Computed properties of Ca3H2I4 (I4/mmm)

Ca3H2I4 was built from Mg3H2I4 (I4/mmm; itself a randomly generated crystal) by replacing Mg by Ca.

r2SCAN: meta-GGA DFT (VASP), gave the structure
PBE0@PBE: hybrid DFT (GPAW), at the r2SCAN geometry
PBEsol: plane-wave DFT (VASP), relaxed for itself

Computing times, on virtual CPUs of a shared server
Method | k-points | One run
r2SCAN (VASP) | 6×6×6 | not given
r2SCAN (GPAW) | 6×6×6 | 4.9 min on 8 CPUs
PBEsol (VASP) | 6×6×6 | not given
LAK (VASP) | 6×6×6 | not given
PBE0@PBE (GPAW) | 3×3×3 | 1.8 min on 4 CPUs
One run is the wall time to compute the 9-atom cell from scratch, at fixed geometry with those k-points, plus any analysis of its bands, orbitals and charges, which differs between methods.

The PBE0@PBE k-mesh misses a band edge, which was reached by a step of 0.13 eV along the r2SCAN bands. Spin-orbit coupling is left out of the properties listed below, though the crystal holds I. The formation energy's elemental references include the I2 molecule.

Band gap (eV): r2SCAN gives 2.96, PBE0@PBE gives 4.44, PBEsol gives 2.29
Formation energy (eV/atom): r2SCAN gives −1.357, PBEsol gives −1.202
Volume per atom (Å³): r2SCAN gives 39.12, PBEsol gives 37.66
Harmonic-mean electron mass (m_e): r2SCAN gives 0.790, PBEsol gives 0.691
Harmonic-mean hole mass (m_e): r2SCAN gives 0.82, PBEsol gives 0.72

In r2SCAN the gap is indirect; the valence edge is mainly H s; the conduction edge is mainly Ca d and Ca s.

At 0 K, PBEsol finds a vibration that is very soft or unstable.

The crystal is tetragonal (I4/mmm). Its primitive cell in POSCAR format:
Ca3H2I4
1.0
-4.5253 4.5253 4.2977
4.5253 -4.5253 4.2977
4.5253 4.5253 -4.2977
H Ca I
2 3 4
Direct
0.75 0.25 0.5
0.25 0.75 0.5
0.5 0.5 0
0.5 0 0.5
0 0.5 0.5
0.2617 0.7383 0
0.7383 0.2617 0
0.7383 0.7383 0.4767
0.2617 0.2617 0.5233